Relaxed point defects in AgCd2GaS4 (I-42m)

Each is one defect in a periodic cell, named by the atoms that it adds and removes. Nearby atoms may have rearranged, and its site needn't be the most stable one. Unless it was free, the lattice is the bulk crystal's, which may come from another functional.

One Ag vacancy (Ag7Cd16Ga8S32), relaxed in r2SCAN:
63
Lattice="-11.6559 0 0 0 -11.6559 0 17.4838 17.4838 11.0376" pbc="T T T"
Ga -2.91 -8.746 0.035
Ag -5.828 -5.828 0
Ag 0 -5.828 0
Ga -8.746 -2.91 0.035
Ag -5.828 0 0
S 1.543 -1.543 1.188
S -1.543 1.543 1.188
S -4.264 -7.392 1.299
S 1.592 -7.393 1.281
S -7.392 -4.264 1.299
S -1.592 -4.262 1.281
S -4.262 -1.592 1.281
S -7.393 1.592 1.281
Cd 0.033 -2.873 2.683
Cd -2.873 0.033 2.683
Cd 2.873 -0.033 2.683
Cd -0.033 2.873 2.683
Cd -2.911 -5.828 2.778
Cd 2.911 -5.827 2.778
Cd -5.828 -2.911 2.778
Cd -5.827 2.911 2.778
S 1.319 -4.474 4.224
S -1.344 -1.344 4.206
S 4.474 -1.319 4.224
S -4.474 1.319 4.224
S 1.344 1.344 4.206
S -1.319 4.474 4.224
S -4.493 -4.493 4.258
S 4.493 4.493 4.258
Ag 2.925 -2.925 5.509
Ga 0 0 5.479
Ga 5.828 0 5.519
Ag -2.925 2.925 5.509
Ag 2.903 2.903 5.529
Ga 0 5.828 5.519
Ag 8.753 8.753 5.529
Ga 5.828 5.828 5.559
S 10.321 1.335 6.779
S 4.509 1.354 6.813
S 1.354 4.509 6.813
S 7.172 4.484 6.831
S 10.302 7.147 6.813
S 4.484 7.172 6.831
S 1.335 10.321 6.779
S 7.147 10.302 6.813
Cd 11.656 2.917 8.259
Cd 11.655 8.739 8.259
Cd 2.917 11.656 8.259
Cd 8.739 11.655 8.259
Cd 5.795 2.955 8.354
Cd 2.955 5.795 8.354
Cd 8.701 5.861 8.354
Cd 5.861 8.701 8.354
S 10.092 10.092 9.738
S 13.22 13.22 9.738
S 10.09 4.236 9.757
S 4.285 4.285 9.85
S 7.371 7.371 9.85
S 13.221 7.419 9.757
S 4.236 10.09 9.757
S 7.419 13.221 9.757
Ga 8.738 8.738 11.003
Ga 14.574 14.574 11.003
